Relaxed structures from a DFT study of interstitial C in SiGe (F-43m); an ordered alloy

They can include metastable forms, forms that only their symmetry keeps from distorting, and reference structures, such as a clean host or a free molecule. Many lattices were held, and may come from another functional. Learned potentials proposed many of the starting structures, and made any amorphous part.

A supercell with the defect (1 C, 32 Ge and 32 Si atoms), relaxed in r2SCAN:
65
Lattice="-0.0001 0 -11.0936 11.0935 0 0.0001 0 -11.0935 0" pbc="T T T"
Ge 2.781 -8.326 -11.088
Ge 5.533 -5.552 -11.092
Ge 2.825 -2.629 -10.944
Si 1.146 -9.57 -9.846
Si 6.97 -9.673 -9.74
Si 4.162 -6.941 -9.691
Si 9.685 -6.872 -9.733
Si 6.947 -4.19 -9.722
Si 1.404 -4.126 -9.688
Si 9.658 -1.392 -9.715
Si 4.396 -1.225 -9.525
Ge 2.068 -11.066 -8.341
Ge 5.615 -8.282 -8.332
Ge 10.99 -8.247 -8.303
Ge 2.771 -5.551 -8.317
Ge 8.316 -5.544 -8.316
Ge 5.617 -2.837 -8.3
Ge 10.993 -2.836 -8.336
C 3.909 -0.027 -8.294
Ge 8.293 -0.003 -8.317
Si 4.397 -9.892 -7.094
Si 9.659 -9.699 -6.929
Si 1.404 -6.967 -6.941
Si 6.945 -6.901 -6.935
Si 4.161 -4.161 -6.942
Si 9.687 -4.208 -6.912
Si 6.964 -1.422 -6.898
Si 1.149 -1.493 -6.824
Ge 2.825 -8.471 -5.691
Ge 2.784 -2.751 -5.569
Ge 10.99 -11.077 -5.48
Ge 8.304 -8.301 -5.532
Ge 0.031 -5.569 -5.544
Ge 5.532 -5.554 -5.543
Ge 8.339 -2.806 -5.514
Ge 5.618 -0.021 -5.481
Si 1.404 -9.725 -4.193
Si 4.144 -6.994 -4.215
Si 9.714 -6.93 -4.161
Si 1.403 -4.152 -4.168
Si 4.16 -1.379 -4.159
Si 6.947 -9.692 -4.129
Si 6.914 -4.173 -4.148
Si 9.685 -1.409 -4.111
Ge 0.031 -8.317 -2.801
Ge 5.533 -8.321 -2.769
Ge 2.789 -5.543 -2.777
Ge 8.323 -5.547 -2.773
Ge 0.031 -2.776 -2.752
Ge 5.533 -2.777 -2.767
Ge 2.771 -0.003 -2.769
Ge 8.316 -0.004 -2.774
Si 4.163 -9.722 -1.38
Si 9.686 -9.68 -1.448
Si 1.399 -6.928 -1.391
Si 6.919 -6.923 -1.396
Si 9.715 -4.159 -1.39
Si 1.404 -1.379 -1.353
Si 6.944 -1.385 -1.419
Si 4.144 -4.106 -1.326
Ge 10.989 -0.018 -0.073
Ge 5.615 -11.081 -0.039
Ge 8.342 -8.292 -0.029
Ge 0.031 -5.519 -0.002
Ge 8.304 -2.788 -0.02

A supercell with the defect (1 C, 32 Ge and 32 Si atoms), relaxed in HSE06:
65
Lattice="-0.0001 0 -11.0936 11.0935 0 0.0001 0 -11.0935 0" pbc="T T T"
Ge 2.783 -8.327 -11.087
Ge 5.534 -5.55 -11.092
Ge 2.827 -2.626 -10.94
Si 1.144 -9.569 -9.847
Si 6.97 -9.673 -9.741
Si 4.163 -6.94 -9.692
Si 9.685 -6.872 -9.734
Si 6.948 -4.189 -9.722
Si 1.405 -4.126 -9.689
Si 9.66 -1.39 -9.714
Si 4.397 -1.223 -9.523
Ge 2.066 -11.07 -8.34
Ge 5.616 -8.282 -8.332
Ge 10.991 -8.247 -8.304
Ge 2.771 -5.551 -8.317
Ge 8.315 -5.545 -8.317
Ge 5.618 -2.837 -8.3
Ge 10.992 -2.84 -8.336
C 3.899 -0.029 -8.292
Ge 8.294 -0.002 -8.318
Si 4.398 -9.893 -7.097
Si 9.661 -9.699 -6.93
Si 1.404 -6.967 -6.942
Si 6.945 -6.902 -6.934
Si 4.16 -4.16 -6.943
Si 9.685 -4.21 -6.911
Si 6.962 -1.42 -6.9
Si 1.144 -1.498 -6.819
Ge 2.827 -8.475 -5.695
Ge 2.784 -2.752 -5.568
Ge 10.99 -11.077 -5.477
Ge 8.306 -8.303 -5.533
Ge 0.031 -5.569 -5.544
Ge 5.533 -5.554 -5.543
Ge 8.337 -2.804 -5.516
Ge 5.619 -0.02 -5.481
Si 1.404 -9.724 -4.194
Si 4.142 -6.994 -4.217
Si 9.714 -6.93 -4.161
Si 1.402 -4.152 -4.168
Si 4.16 -1.378 -4.16
Si 6.948 -9.692 -4.13
Si 6.913 -4.171 -4.149
Si 9.683 -1.409 -4.109
Ge 0.032 -8.317 -2.8
Ge 5.534 -8.32 -2.77
Ge 2.788 -5.544 -2.776
Ge 8.323 -5.547 -2.773
Ge 0.031 -2.776 -2.752
Ge 5.533 -2.777 -2.766
Ge 2.771 -0.003 -2.769
Ge 8.315 -0.003 -2.774
Si 4.163 -9.721 -1.381
Si 9.685 -9.68 -1.448
Si 1.4 -6.929 -1.39
Si 6.919 -6.923 -1.397
Si 9.715 -4.159 -1.391
Si 1.404 -1.378 -1.353
Si 6.945 -1.386 -1.419
Si 4.143 -4.104 -1.326
Ge 10.99 -0.017 -0.073
Ge 5.616 -11.081 -0.038
Ge 8.342 -8.293 -0.028
Ge 0.032 -5.519 -0.002
Ge 8.306 -2.787 -0.018

A supercell with the defect (1 C, 32 Ge and 32 Si atoms), relaxed in PBEsol:
65
Lattice="-0.0001 0 -11.0936 11.0935 0 0.0001 0 -11.0935 0" pbc="T T T"
Ge 2.827 -2.625 -10.939
Si 1.151 -9.561 -9.856
Si 6.965 -9.675 -9.739
Si 4.163 -6.937 -9.692
Si 9.686 -6.873 -9.737
Si 6.952 -4.193 -9.729
Si 1.404 -4.124 -9.689
Si 9.66 -1.388 -9.713
Si 4.397 -1.235 -9.527
Ge 2.063 -11.064 -8.34
Ge 5.611 -8.281 -8.332
Ge 10.992 -8.246 -8.303
Ge 2.769 -5.551 -8.317
Ge 8.319 -5.546 -8.315
Ge 5.62 -2.846 -8.301
Ge 10.99 -2.838 -8.337
C 3.914 -0.059 -8.264
Ge 8.29 -0.002 -8.317
Si 4.398 -9.892 -7.086
Si 9.661 -9.7 -6.932
Si 1.405 -6.967 -6.94
Si 6.944 -6.9 -6.936
Si 4.16 -4.163 -6.942
Si 9.686 -4.207 -6.909
Si 6.956 -1.418 -6.901
Si 1.145 -1.497 -6.818
Ge 2.826 -8.478 -5.698
Ge 2.789 -2.749 -5.571
Ge 10.986 -11.076 -5.477
Ge 8.307 -8.301 -5.534
Ge 0.032 -5.568 -5.543
Ge 5.53 -5.556 -5.542
Ge 8.332 -2.805 -5.516
Ge 5.62 -0.02 -5.471
Si 1.403 -9.724 -4.195
Si 4.138 -6.998 -4.218
Si 9.714 -6.929 -4.162
Si 1.404 -4.148 -4.172
Si 4.16 -1.379 -4.157
Si 6.952 -9.685 -4.126
Si 6.909 -4.173 -4.147
Si 9.683 -1.412 -4.111
Ge 0.032 -8.315 -2.801
Ge 5.534 -8.317 -2.77
Ge 2.789 -5.541 -2.779
Ge 8.324 -5.546 -2.774
Ge 0.032 -2.776 -2.753
Ge 5.531 -2.778 -2.764
Ge 2.769 -0.002 -2.769
Ge 8.319 -0.004 -2.773
Si 4.164 -9.721 -1.384
Si 9.687 -9.677 -1.448
Si 1.4 -6.925 -1.393
Si 6.919 -6.922 -1.397
Si 9.715 -4.157 -1.392
Si 1.406 -1.38 -1.353
Si 6.943 -1.383 -1.42
Si 4.14 -4.103 -1.323
Ge 10.99 -0.02 -0.075
Ge 5.612 -11.081 -0.04
Ge 2.788 -8.32 -0.001
Ge 8.339 -8.293 -0.027
Ge 5.534 -5.551 -0.001
Ge 0.032 -5.517 -0.003
Ge 8.307 -2.785 -0.02

A supercell with the defect (1 C, 32 Ge and 32 Si atoms), relaxed in RPBE:
65
Lattice="-0.0001 0 -11.0936 11.0935 0 0.0001 0 -11.0935 0" pbc="T T T"
Ge 2.829 -2.623 -10.939
Si 1.153 -9.559 -9.857
Si 6.967 -9.672 -9.741
Si 4.164 -6.936 -9.693
Si 9.687 -6.871 -9.738
Si 6.954 -4.193 -9.73
Si 1.407 -4.123 -9.69
Si 9.66 -1.387 -9.713
Si 4.392 -1.235 -9.526
Ge 2.052 -11.07 -8.337
Ge 5.609 -8.283 -8.332
Ge 10.993 -8.245 -8.303
Ge 2.769 -5.551 -8.318
Ge 8.317 -5.548 -8.315
Ge 5.622 -2.846 -8.304
Ge 10.987 -2.842 -8.339
Ge 8.289 -0.002 -8.318
C 3.906 -0.078 -8.245
Si 4.392 -9.894 -7.086
Si 9.661 -9.7 -6.933
Si 1.407 -6.969 -6.94
Si 6.941 -6.902 -6.934
Si 4.161 -4.162 -6.944
Si 9.685 -4.211 -6.908
Si 6.957 -1.42 -6.9
Si 1.135 -1.502 -6.812
Ge 2.829 -8.478 -5.699
Ge 2.791 -2.745 -5.575
Ge 10.984 -11.073 -5.473
Ge 8.308 -8.3 -5.535
Ge 0.036 -5.567 -5.543
Ge 5.528 -5.555 -5.542
Ge 8.334 -2.805 -5.515
Ge 5.622 -0.017 -5.472
Si 1.406 -9.723 -4.195
Si 4.136 -6.997 -4.219
Si 9.716 -6.928 -4.162
Si 1.409 -4.147 -4.174
Si 4.161 -1.376 -4.158
Si 6.954 -9.684 -4.126
Si 6.909 -4.173 -4.148
Si 9.683 -1.412 -4.108
Ge 0.035 -8.314 -2.802
Ge 5.533 -8.315 -2.772
Ge 2.79 -5.541 -2.779
Ge 8.324 -5.545 -2.774
Ge 0.036 -2.777 -2.754
Ge 5.529 -2.778 -2.765
Ge 2.769 -0.001 -2.769
Ge 8.317 -0.004 -2.771
Si 4.165 -9.72 -1.385
Si 9.687 -9.676 -1.449
Si 1.402 -6.926 -1.393
Si 6.919 -6.921 -1.398
Si 9.717 -4.157 -1.393
Si 1.407 -1.381 -1.353
Si 6.941 -1.386 -1.418
Si 4.137 -4.102 -1.324
Ge 10.991 -0.019 -0.076
Ge 5.61 -11.081 -0.039
Ge 2.791 -8.32 -0.001
Ge 8.341 -8.291 -0.029
Ge 0.035 -5.516 -0.004
Ge 5.533 -5.548 -0.003
Ge 8.309 -2.785 -0.021
